Relaxed structures: amorphous SiO2/HfO2 with an oxide layer of 75% Te and 25% Mo

Each slab has the added oxide between SiO2 below and HfO2 above. Learned potentials melted, quenched and relaxed it. DFT then relaxed only its middle, for up to 12 steps.

A slab (Hf24Mo2O114Si24Te6), relaxed in r2SCAN:
170
Lattice="10.5 0 0 0 10.5 0 0 0 30" pbc="T T F"
O 7.79 6.24 5.187
O 4.939 6.402 5.239
O 10.41 6.859 5.178
O 6.233 4.165 5.412
O 9.533 4.225 5.518
O 0.733 9.463 5.549
O 2.525 7.428 5.562
O 2.498 0.951 5.728
Si 6.339 5.727 5.743
O 10.414 1.648 5.834
O 7.831 2.153 5.809
Si 9.263 5.832 5.77
Si 0.988 7.881 5.898
O 5.089 1.95 5.971
Si 1.001 0.464 6.175
Si 9.294 2.764 6.243
Si 6.422 2.822 6.28
Si 3.802 6.824 6.354
Si 3.625 1.691 6.639
O 2.949 3.075 7.126
O 6.349 5.993 7.349
O 4.55 7.909 7.319
O 3.467 5.588 7.388
O 9.305 6.053 7.394
O 0.857 7.606 7.5
O 1.061 4.887 7.737
O 0.977 0.293 7.781
O 7.126 8.416 7.824
O 3.947 0.714 7.872
O 9.174 3.035 7.867
O 6.599 3.22 7.867
Si 2.572 4.368 8
Si 0.24 6.236 8.13
Si 5.906 7.375 8.055
O 9.079 9.995 8.513
O 6.504 0.295 8.617
Si 7.905 3.385 8.844
Si 7.565 9.588 8.843
Si 4.962 0.516 9.087
Si 0.078 10.307 9.098
O 2.668 3.903 9.537
O 7.835 4.829 9.642
O 5.678 7.151 9.637
O 0.155 6.362 9.703
O 4.469 9.69 9.867
O 0.832 9.188 10.012
O 4.843 1.778 10.095
O 8.26 2.41 10.075
O 10.26 0.841 10.289
O 7.428 9.032 10.365
Si 6.452 7.839 10.885
Si 9.599 2.11 10.989
O 0.478 3.029 11.014
Si 1.986 3.665 10.997
Si 7.982 5.252 11.222
Si 0.358 6.057 11.278
Si 4.143 9.389 11.428
O 1.71 5.184 11.53
O 7.352 6.705 11.568
O 2.816 8.518 11.578
Si 1.212 8.865 11.592
Si 4.468 1.825 11.677
O 9.517 5.28 11.716
O 3.179 2.866 11.829
O 5.39 8.46 11.947
O 0.494 7.466 12.015
O 4.023 0.331 12.162
O 7.215 4.224 12.182
O 8.762 2.042 12.405
O 5.86 2.107 12.457
O 0.97 9.923 12.751
Si 7.318 2.749 12.854
O 0.909 4.108 13.848
O 9.171 9.482 13.823
Te 3.566 5.653 14.081
O 1.635 1.496 14.163
O 7.314 2.885 14.457
Te 7.72 8.58 14.501
Hf 0.389 10.232 14.681
O 3.53 3.812 14.775
O 5.134 6.248 14.782
Mo 1.776 3.085 14.871
O 8.6 6.983 14.934
O 2.303 6.157 15.369
O 9.743 1.119 15.472
Te 7.63 4.528 15.54
O 9.435 4.146 15.648
O 0.412 8.529 16.072
O 2.148 10.435 16.073
O 7.906 9.096 16.316
O 1.072 3.043 16.52
O 3.739 8.16 16.624
Hf 9.532 2.438 16.91
Hf 1.918 7.341 16.947
Te 5.429 7.427 16.945
Hf 9.216 7.556 16.996
O 7.556 3.438 17.112
O 7.803 6.096 17.374
O 0.226 6.24 17.507
O 4.849 5.758 17.563
Mo 1.806 0.066 17.794
O 0.236 0.792 17.833
O 2.919 1.168 18.543
O 8.435 1.519 18.608
O 5.59 8.307 18.644
O 1.921 8.885 18.588
O 2.462 6.357 18.717
O 9.313 8.486 18.738
O 9.729 3.597 18.797
Hf 7.606 4.78 18.917
O 5.776 3.636 18.996
O 2.352 3.863 19.181
Hf 0.63 5.169 19.225
Te 7.429 10.467 19.255
Hf 4.204 5.029 19.372
O 5.731 0.776 19.497
O 9.113 5.863 19.824
O 6.274 5.934 19.901
O 0.6 1.235 20.336
Te 2.169 2.339 20.482
Hf 9.396 2.3 20.453
Hf 2.368 7.838 20.479
Hf 5.957 2.474 20.564
Hf 5.677 7.709 20.581
Hf 9.538 7.717 20.557
O 0.816 6.486 20.688
O 3.969 6.465 20.735
O 7.874 0.904 20.898
O 7.69 3.578 20.856
O 7.581 8.638 20.941
O 0.669 3.648 21.016
O 4.283 3.616 21.033
O 4.059 8.964 21.028
O 0.649 8.923 21.059
O 2.384 2.501 22.68
O 5.881 2.5 22.68
O 9.382 2.501 22.682
O 2.38 7.751 22.682
O 5.883 7.751 22.684
O 9.382 7.751 22.684
O 2.386 5.026 22.874
O 5.882 5.026 22.877
O 9.383 5.024 22.88
O 2.384 10.276 22.876
O 5.885 10.275 22.876
O 9.382 10.275 22.881
Hf 0.634 3.912 23.165
Hf 4.133 3.912 23.165
Hf 7.632 3.913 23.165
Hf 0.633 9.162 23.168
Hf 4.133 9.163 23.165
Hf 7.633 9.162 23.17
Hf 2.384 1.248 24.264
Hf 5.884 1.247 24.264
Hf 9.383 1.247 24.265
Hf 2.385 6.496 24.264
Hf 5.883 6.497 24.266
Hf 9.384 6.497 24.266
O 0.634 2.538 24.635
O 4.133 2.54 24.637
O 7.629 2.539 24.636
O 0.633 7.787 24.638
O 4.129 7.79 24.636
O 7.633 7.789 24.641
O 0.634 0.099 24.691
O 4.134 0.1 24.69
O 7.632 0.1 24.695
O 0.636 5.347 24.689
O 4.134 5.349 24.693
O 7.631 5.35 24.69

A slab (Hf24Mo2O114Si24Te6), relaxed in r2SCAN:
170
Lattice="10.5 0 0 0 10.5 0 0 0 30" pbc="T T F"
O 7.074 5.351 5.207
O 8.519 3.264 5.278
O 4.987 6.878 5.367
O 9.658 9.838 5.398
O 0.181 1.954 5.546
O 5.812 2.971 5.645
O 0.359 4.674 5.559
O 2.232 6.563 5.637
O 10.15 7.222 5.57
O 7.643 7.976 5.647
O 3.707 4.437 5.682
Si 7.146 3.866 5.875
Si 6.57 6.749 5.857
Si 9.993 3.36 5.969
Si 3.713 6.039 6.03
Si 0.732 6.16 6.138
Si 9.18 8.419 6.074
Si 0.029 0.477 6.198
O 3.584 1.677 6.29
Si 4.358 3.107 6.379
O 1.559 10.446 6.406
Si 2.772 0.63 7.248
O 6.54 6.491 7.446
O 7.267 3.893 7.5
O 9.779 0.637 7.642
O 9.819 3.483 7.581
O 3.912 6.239 7.634
O 9.44 8.628 7.693
O 0.684 6.24 7.768
O 3.672 9.899 7.85
O 4.418 3.445 7.949
O 2.139 1.494 8.477
Si 8.556 4.02 8.455
Si 5.299 6.483 8.457
Si 9.726 9.904 8.719
O 8.817 5.601 8.778
Si 10.299 6.198 9.114
O 5.258 7.985 9.067
Si 4.243 9.238 9.208
Si 4.517 3.893 9.495
O 5.478 5.237 9.509
O 0.607 10.15 9.598
O 8.463 9.961 9.735
O 8.443 3.105 9.787
Si 1.449 1.046 9.876
O 10.284 7.603 9.965
O 4.98 10.465 9.954
O 3.006 8.679 10.083
O 0.44 5.136 10.152
O 4.969 2.565 10.338
O 3.221 4.376 10.343
O 0.375 2.137 10.352
O 2.73 1.018 10.884
Si 4.366 1.139 10.893
Si 9.428 2.512 10.957
Si 8.318 10.151 11.354
O 8.732 1.211 11.627
Si 10.412 7.888 11.582
Si 2.961 8.206 11.632
O 3.325 6.635 11.7
Si 0.156 4.991 11.75
Si 3.066 5.046 11.822
O 9.647 3.75 11.998
O 9.369 9.056 12.014
O 6.869 9.88 11.97
O 1.393 8.362 12.075
O 10.07 6.435 12.269
O 4.957 0.909 12.38
O 1.596 4.681 12.38
O 4.02 9.084 12.476
O 4.098 4.478 12.95
Si 5.477 9.821 12.901
O 6.979 5.139 13.02
Te 6.157 3.351 13.085
O 6.064 8.035 13.321
O 0.744 1.024 13.393
O 7.855 2.686 13.835
Mo 6.7 6.607 14.139
O 5.613 10.257 14.486
Te 0.432 10.283 14.636
O 5.474 3.357 14.776
O 2.192 5.817 14.784
O 8.094 7.017 15.012
Hf 3.822 4.623 15.103
O 9.052 0.293 15.153
O 5.47 6.013 15.26
Mo 8.58 2.065 15.4
O 10.112 2.826 15.766
O 2.908 3.178 15.951
O 1.084 0.596 16.209
Te 5.509 9.363 16.221
Te 1.683 6.406 16.541
O 7.54 2.411 16.669
O 4.015 10.302 16.805
O 6.987 10.245 16.905
Hf 1.409 2.452 16.952
O 3.447 5.715 16.962
O 0.811 4.852 17.148
O 2.53 1.573 18.469
O 0.453 2.809 18.683
O 9.008 9.103 18.68
O 5.426 9.165 18.687
O 1.839 6.626 18.752
O 2.006 9.334 18.811
O 8.848 1.085 18.862
O 5.548 1.159 18.866
O 8.946 4.018 18.861
O 8.998 6.391 18.873
O 5.391 6.613 18.851
Hf 3.751 10.462 18.898
Hf 3.772 5.46 19.014
Te 0.007 10.332 18.996
Hf 7.158 10.368 18.997
Te 7.386 5.152 19.104
O 4.893 3.899 19.253
Hf 0.288 4.985 19.29
O 2.265 4.301 19.759
Hf 1.811 2.464 20.279
Hf 9.01 2.538 20.311
Hf 8.968 7.78 20.333
Hf 1.983 7.947 20.34
Hf 5.408 7.91 20.332
Hf 5.528 2.417 20.368
O 7.209 3.71 20.489
O 7.225 8.918 20.49
O 0.156 9.04 20.512
O 3.735 9.084 20.572
O 0.205 1.086 20.716
O 7.261 6.346 20.727
O 7.226 1.177 20.811
O 3.66 1.4 20.753
O 0.228 6.495 20.801
O 3.648 6.519 20.786
O 0.077 3.722 20.903
O 1.935 2.336 22.463
O 5.44 2.333 22.462
O 8.937 2.336 22.466
O 1.934 7.587 22.464
O 5.439 7.583 22.46
O 8.94 7.584 22.46
O 1.938 5.057 22.659
O 5.438 5.056 22.653
O 8.939 5.056 22.661
O 1.937 10.309 22.662
O 5.439 10.305 22.656
O 8.937 10.307 22.656
Hf 0.186 0.923 22.948
Hf 3.688 0.92 22.945
Hf 7.188 0.922 22.947
Hf 0.188 6.172 22.948
Hf 3.688 6.171 22.944
Hf 7.188 6.17 22.942
Hf 1.938 3.584 24.048
Hf 5.438 3.585 24.046
Hf 1.937 8.835 24.049
Hf 5.438 8.833 24.046
Hf 8.937 8.834 24.046
Hf 8.937 3.585 24.052
O 0.187 2.29 24.423
O 3.687 2.288 24.417
O 7.188 2.29 24.422
O 0.185 7.54 24.423
O 3.69 7.537 24.418
O 7.189 7.539 24.416
O 0.188 4.733 24.476
O 3.689 4.73 24.471
O 7.184 4.733 24.473
O 0.185 9.982 24.474
O 3.688 9.979 24.472
O 7.186 9.981 24.473

A slab (Hf24Mo2O114Si24Te6), relaxed in r2SCAN:
170
Lattice="10.5 0 0 0 10.5 0 0 0 30" pbc="T T F"
O 1.726 0.815 5.188
O 8.563 4.352 5.241
O 8.873 7.211 5.321
O 9.904 9.843 5.309
O 4.494 1.259 5.386
O 7.326 1.817 5.512
O 9.898 2.016 5.546
O 2.766 3.223 5.569
Si 0.227 0.651 5.85
O 5.592 3.574 5.793
O 6.58 5.995 5.85
Si 2.967 1.622 5.88
Si 8.563 2.838 5.927
Si 8.208 5.837 5.897
Si 5.797 2.002 6.054
O 1.761 5.754 6.074
Si 9.53 8.482 6.136
Si 2.728 4.519 6.522
Si 5.654 4.928 6.658
O 0.451 7.987 6.69
O 4.114 5.325 6.784
Si 1.43 6.865 7.225
O 8.553 8.902 7.35
O 0.432 0.506 7.466
O 2.876 1.287 7.474
O 8.455 3.114 7.541
O 8.64 5.703 7.468
O 5.712 1.647 7.625
O 2.188 3.916 7.938
O 2.737 7.598 7.855
O 6.353 4.644 8.105
O 4.323 9.632 8.185
Si 7.969 4.474 8.315
Si 1.719 0.686 8.449
O 0.811 6.047 8.477
Si 5.342 0.339 8.639
Si 8.082 9.222 8.847
O 6.681 10.021 8.768
Si 3.151 8.744 8.877
Si 1.781 4.907 9.123
O 1.945 9.769 9.13
O 1.512 1.734 9.663
O 3.174 5.457 9.745
O 7.941 7.842 9.659
O 9.053 10.19 9.746
O 8.358 4.455 9.877
O 4.883 0.626 10.199
O 0.85 4.416 10.323
O 3.326 8.036 10.321
O 9.786 2.469 10.85
Si 3.231 6.532 10.95
O 9.932 6.715 10.891
Si 0.751 1.827 11.086
Si 8.55 7.505 11.127
Si 8.842 3.708 11.251
Si 0.399 5.548 11.427
Si 9.31 10.29 11.361
O 0.326 0.339 11.59
O 4.666 6.456 11.683
Si 5.029 10.496 11.717
O 1.862 6.191 11.831
O 5.727 9.01 11.82
O 7.296 6.846 11.922
O 9.015 8.817 11.948
O 7.511 3.166 11.992
O 8.294 0.685 12.226
O 1.725 2.566 12.176
O 9.778 4.653 12.238
Si 5.823 7.444 12.338
O 3.562 10.324 12.428
O 1.251 8.578 12.523
O 5.791 1.149 12.563
Si 7.275 1.773 12.829
O 3.552 4.369 13.345
Mo 2.311 9.405 13.511
Te 2.659 2.699 13.856
O 5.563 7.148 13.894
Te 5.178 5.052 14.235
O 1.387 0.164 14.382
O 7.549 2.099 14.371
O 2.94 8.168 14.609
O 1.27 3.505 14.738
O 5.153 3.16 15.094
O 4.314 5.672 15.732
Te 8.723 9.795 15.691
O 6.207 0.425 15.84
O 10.367 8.884 15.792
O 3.241 0.145 16.118
Te 6.52 2.302 16.123
O 9.697 0.809 16.277
Hf 3.564 7.39 16.564
O 4.976 8.723 16.611
Hf 1.11 10.37 16.56
Te 0.569 3.538 16.803
O 1.627 1.93 16.995
Mo 4.706 0.019 17.131
O 1.753 4.953 17.083
O 2.061 8.619 17.122
O 4.971 1.843 17.305
O 8.114 9.319 17.363
O 3.337 6.87 18.524
O 8.821 3.747 18.555
O 3.406 0.06 18.655
O 5.858 10.133 18.665
O 0.803 10.388 18.717
O 0.767 3.378 18.838
O 5.918 7.142 18.78
O 6.148 3.484 18.939
O 8.588 6.963 18.897
O 3.272 3.434 18.982
Te 7.413 4.97 19.042
Hf 7.294 8.527 19.047
O 0.882 6.934 19.071
Hf 2.197 1.755 19.218
Hf 2.115 5.18 19.232
Hf 2.045 8.607 19.212
O 8.894 1.588 20.318
Hf 4.864 0.016 20.447
Hf 4.812 3.379 20.397
Hf 9.814 3.354 20.352
Hf 9.885 6.943 20.393
Hf 4.768 6.957 20.376
O 8.828 8.917 20.39
Hf 10.007 0.017 20.457
O 3.596 8.684 20.463
O 8.692 5.107 20.645
O 3.58 5.3 20.593
O 3.563 1.609 20.654
O 0.91 1.698 20.811
O 0.777 5.101 20.811
O 6.099 5.238 20.818
O 6.017 1.637 20.911
O 0.84 8.748 20.865
O 6.148 8.714 20.869
O 4.946 3.439 22.519
O 10.197 3.439 22.513
O 4.944 6.941 22.52
O 10.195 6.94 22.515
O 4.943 10.44 22.52
O 10.194 10.438 22.514
O 2.225 3.44 22.713
O 7.474 3.441 22.717
O 2.223 6.939 22.714
O 7.472 6.943 22.718
O 2.222 10.44 22.714
O 7.471 10.441 22.717
Hf 1.111 1.69 22.997
Hf 6.36 1.691 23.005
Hf 1.112 5.188 22.998
Hf 6.362 5.191 23.003
Hf 1.11 8.689 22.998
Hf 6.358 8.691 23.007
Hf 3.697 3.438 24.104
Hf 8.949 3.44 24.101
Hf 3.695 6.938 24.104
Hf 8.948 6.94 24.101
Hf 3.694 10.439 24.104
Hf 8.947 10.44 24.101
O 2.55 1.69 24.527
O 4.991 1.689 24.477
O 7.802 1.691 24.53
O 10.242 1.691 24.469
O 2.551 5.19 24.528
O 4.992 5.189 24.474
O 7.803 5.192 24.529
O 10.243 5.188 24.469
O 2.55 8.69 24.526
O 4.99 8.69 24.479
O 7.803 8.692 24.53
O 10.242 8.69 24.472

A slab (Hf24Mo2O114Si24Te6), relaxed in r2SCAN:
170
Lattice="10.5 0 0 0 10.5 0 0 0 30" pbc="T T F"
O 9.453 1.031 5.198
O 2.692 1.472 5.21
O 0.976 9.902 5.19
O 3.265 4.152 5.433
O 9.105 8.671 5.396
O 3.424 9.337 5.383
O 4.354 6.725 5.456
O 8.498 3.562 5.579
Si 9.963 10.041 5.709
O 0.69 3.065 5.828
Si 2.359 10.477 5.805
O 5.934 4.643 5.868
O 8.193 6.123 5.923
Si 9.647 2.476 5.993
Si 2.338 2.895 5.96
Si 4.397 5.188 6.071
Si 4.208 8.184 6.203
Si 7.524 4.675 6.308
Si 8.807 7.499 6.53
O 5.645 8.907 6.481
O 9.979 10.101 7.331
O 2.252 0.192 7.437
O 10.143 7.243 7.393
O 2.799 2.696 7.517
O 9.347 2.107 7.556
O 3.961 5.355 7.639
O 3.351 7.867 7.556
O 7.769 8.031 7.636
O 7.481 0.161 7.683
Si 6.704 9.219 7.666
O 7.533 4.379 7.894
Si 9.003 0.622 8.113
Si 2.952 1.328 8.382
Si 3.072 6.487 8.391
O 1.5 6.109 8.525
O 4.458 0.77 8.645
Si 0.058 6.69 8.81
O 9.684 5.397 9.133
O 5.946 9.205 9.099
Si 8.256 4.717 9.31
O 9.201 0.589 9.689
Si 4.79 10.106 9.775
O 2.319 1.55 9.871
O 3.532 6.527 9.914
O 10.395 7.852 9.908
O 7.301 5.775 10.045
O 8.672 3.47 10.286
O 3.643 9.072 10.299
Si 3.927 7.629 11.018
O 5.123 0.384 11.132
O 0.893 3.341 11.096
O 5.534 7.381 11.212
Si 9.073 0.427 11.277
Si 2.153 2.307 11.305
O 5.309 4.701 11.273
Si 6.3 5.968 11.272
Si 9.807 3.304 11.446
Si 10.091 8.131 11.47
O 10.084 9.751 11.725
O 7.573 0.218 11.755
O 3.482 3.053 11.828
O 8.616 7.647 11.888
O 9.567 1.794 12.017
Si 6.153 0.781 12.287
O 6.064 2.401 12.362
Si 4.934 3.561 12.352
O 0.618 7.336 12.362
O 3.22 7.356 12.419
O 1.83 1.228 12.499
O 9.505 4.469 12.565
O 7.021 5.919 12.745
Si 7.917 7.19 13.276
O 5.858 0.183 13.751
O 4.983 4.215 13.848
O 7.002 8.381 13.812
Hf 1.802 7.135 13.905
Te 0.696 1.033 14.035
O 0.307 2.851 14.265
Te 4.825 6.119 14.308
O 8.915 6.53 14.409
Te 9.632 4.53 14.469
O 8.515 0.383 14.645
O 0.763 5.368 14.751
O 3.064 5.624 14.833
O 3.41 8.192 14.875
O 0.676 8.291 15.034
Mo 7.12 9.994 15.049
O 1.996 1.034 15.37
O 5.847 6.178 15.888
O 7.801 8.632 16.122
O 6.404 0.321 16.442
Hf 9.748 7.864 16.366
Te 3.084 8.494 16.715
Hf 2.073 5.002 16.75
O 3.379 3.529 16.88
O 4.979 8.664 17.076
Hf 2.348 1.883 17.172
O 0.852 3.431 17.221
O 0.356 6.415 17.239
O 3.13 6.724 17.233
O 8.163 6.567 17.486
Mo 6.518 7.191 17.487
Te 7.228 2.76 17.612
O 10.258 9.26 17.558
O 3.849 0.713 17.716
O 9.017 2.46 17.799
Hf 5.399 10.261 18.456
O 5.665 6.245 18.553
O 6.893 8.65 18.739
O 1.078 1.302 18.766
O 7.074 4.166 18.802
O 6.65 1.384 18.913
O 1.857 5.007 18.925
O 1.748 8.28 19.084
Hf 0.224 3.248 19.281
Hf 0.449 6.615 19.272
Hf 0.358 9.952 19.403
O 9.679 5.067 19.613
O 4.328 9.509 19.882
O 9.698 7.963 19.999
O 9.091 10.401 20.187
O 9.18 2.788 20.508
Hf 7.925 4.636 20.596
Hf 7.872 8.453 20.596
Hf 7.781 1.348 20.734
Te 2.951 4.897 20.684
O 3.895 6.605 20.685
Hf 2.972 8.403 20.694
O 1.399 3.444 20.945
O 7.219 6.551 20.975
O 1.478 6.323 21.084
O 1.445 9.829 21.101
O 6.734 10.083 21.135
O 6.718 3.084 21.188
O 2.696 1.318 22.77
O 7.947 1.317 22.772
O 2.696 4.811 22.768
O 7.945 4.813 22.773
O 2.694 8.316 22.766
O 7.943 8.315 22.771
O 0.168 1.32 22.966
O 5.418 1.312 22.96
O 0.166 4.815 22.964
O 5.417 4.809 22.965
O 0.166 8.316 22.966
O 5.416 8.311 22.962
Hf 1.28 6.565 23.25
Hf 1.285 3.068 23.254
Hf 6.535 3.062 23.253
Hf 6.531 6.561 23.254
Hf 1.282 10.067 23.252
Hf 6.533 10.063 23.253
Hf 3.95 1.311 24.354
Hf 9.199 1.317 24.357
Hf 3.947 4.809 24.354
Hf 9.198 4.814 24.357
Hf 3.945 8.31 24.351
Hf 9.195 8.314 24.356
O 2.655 3.066 24.73
O 7.904 3.065 24.73
O 2.651 6.566 24.721
O 7.9 6.568 24.728
O 2.652 10.062 24.725
O 7.901 10.065 24.728
O 5.097 3.058 24.779
O 10.347 3.068 24.783
O 5.092 6.559 24.777
O 10.343 6.564 24.779
O 5.094 10.061 24.775
O 10.343 10.067 24.778

A slab (Hf24Mo2O114Si24Te6), relaxed in r2SCAN:
170
Lattice="10.5 0 0 0 10.5 0 0 0 30" pbc="T T F"
O 9.097 1.572 5.087
O 8.231 4.339 5.176
O 7.171 6.848 5.177
O 8.261 9.441 5.233
O 0.413 10.182 5.476
Si 9.341 0.075 5.738
O 5.529 4.785 5.848
O 3.192 10.084 5.828
Si 8.939 3.014 5.879
Si 7.1 5.345 5.858
Si 7.196 8.347 5.865
O 5.653 8.899 5.883
O 5.599 0.946 6.061
O 2.897 3.779 6.3
O 10.487 3.394 6.39
Si 4.717 10.113 6.448
Si 1.708 10.411 6.46
O 1.726 1.472 6.899
O 7.702 2.66 6.903
Si 4.393 4.19 6.906
Si 1.526 3.075 6.964
Si 6.295 1.896 7.2
O 9.164 0.213 7.356
O 7.541 5.536 7.417
O 7.702 8.119 7.394
O 5.116 2.912 7.602
O 1.435 9.415 7.716
O 4.138 5.215 8.139
O 4.487 10.1 8.057
O 6.744 0.899 8.391
Si 7.386 6.855 8.361
O 1.603 3.578 8.497
Si 8.28 0.438 8.676
O 5.848 6.997 8.86
O 8.961 1.756 9.33
Si 1.527 9.283 9.306
Si 4.951 5.769 9.443
O 8.384 6.74 9.612
Si 4.318 10.055 9.653
O 8.164 9.822 9.842
O 0.861 0.136 9.931
O 0.697 8.045 9.922
O 3.033 9.087 9.864
Si 1.22 3.872 10.023
O 3.882 1.014 10.202
O 5.895 4.616 10.157
O 10.142 3.776 10.376
O 5.598 9.525 10.449
O 1.686 5.329 10.48
O 4.012 6.398 10.588
Si 9.187 2.521 10.706
O 2.038 2.799 10.867
Si 7.085 9.602 11.085
Si 8.338 6.865 11.234
Si 3.051 1.688 11.407
O 7.777 3.043 11.364
Si 0.622 0.311 11.533
Si 6.733 4.317 11.538
Si 2.751 5.972 11.512
Si 0.574 7.872 11.542
O 9.987 1.472 11.704
O 7.468 8.144 11.67
O 9.826 6.918 11.845
O 7.66 5.576 11.891
O 1.956 7.252 12.143
O 2.063 0.656 12.193
O 0.229 9.359 12.163
O 7.146 0.192 12.258
O 4.074 2.363 12.406
O 3.252 4.945 12.645
O 5.761 4.177 12.821
Si 4.223 3.746 13.224
Te 8.053 1.253 13.764
O 6.332 1.834 14.371
O 3.85 3.482 14.747
O 8.931 2.979 14.82
O 0.277 1.07 15.134
O 0.609 7.743 15.147
O 7.763 0.049 15.198
Te 1.653 9.375 15.334
O 1.088 4.083 15.402
Te 6.52 6.123 15.51
O 3.273 8.524 15.666
Mo 10.44 2.658 15.81
O 4.396 0.594 15.918
O 5.772 7.759 15.939
Mo 6.047 0.889 16.053
O 4.743 5.466 16.141
O 8.535 7.668 16.094
Te 10.051 6.612 16.339
Hf 2.874 4.066 16.407
O 7.319 5.412 17.013
O 2.363 5.968 17.019
Hf 4.014 7.217 16.964
O 1.251 9.588 17.114
O 6.339 2.173 17.233
O 1.982 2.479 17.153
O 6.532 9.968 17.238
O 9.738 2.518 17.36
Te 8.397 9.665 17.575
O 0.107 7.082 18.079
O 5.243 7.073 18.577
O 3.215 4.241 18.773
O 2.909 7.853 18.807
O 8.211 8.316 18.834
O 8.234 0.693 18.884
O 3.157 0.724 19.01
O 0.687 4.27 18.972
O 5.9 4.268 19.009
O 0.572 0.783 19.055
O 8.38 4.213 19.104
Hf 1.768 5.936 19.108
Te 6.849 5.932 19.112
Hf 1.834 9.682 19.09
Hf 1.717 2.466 19.224
Hf 7.216 2.581 19.151
O 5.545 2.23 20.248
O 0.309 9.193 20.285
O 5.45 9.424 20.29
Hf 4.378 4.185 20.437
Hf 4.383 7.756 20.432
Hf 4.426 0.569 20.545
Hf 9.612 0.72 20.517
Hf 9.783 4.375 20.509
O 0.316 6.225 20.525
Hf 9.388 7.815 20.513
O 0.246 2.534 20.717
O 3.024 5.932 20.808
O 5.586 6.015 20.753
O 8.222 2.333 20.917
O 3.033 2.575 20.915
O 2.969 9.443 20.937
O 8.346 6.023 20.996
O 8.425 9.547 21.086
O 4.184 0.734 22.599
O 9.437 0.742 22.606
O 4.187 4.238 22.6
O 9.437 4.232 22.606
O 4.186 7.736 22.604
O 9.436 7.736 22.605
O 1.658 0.736 22.795
O 6.909 0.738 22.795
O 1.659 4.238 22.797
O 6.909 4.236 22.799
O 1.658 7.737 22.798
O 6.91 7.736 22.799
Hf 2.773 2.487 23.081
Hf 8.026 2.487 23.091
Hf 2.774 5.988 23.087
Hf 8.023 5.986 23.089
Hf 2.774 9.487 23.085
Hf 8.023 9.488 23.086
Hf 0.189 0.736 24.189
Hf 5.437 0.735 24.184
Hf 0.189 4.235 24.19
Hf 5.437 4.234 24.187
Hf 0.188 7.736 24.189
Hf 5.438 7.735 24.188
O 1.337 2.485 24.61
O 4.143 2.487 24.554
O 6.584 2.484 24.613
O 9.394 2.49 24.569
O 1.335 5.986 24.613
O 4.143 5.987 24.562
O 6.585 5.985 24.613
O 9.394 5.988 24.561
O 1.335 9.487 24.613
O 4.143 9.491 24.559
O 6.584 9.486 24.61
O 9.393 9.49 24.559
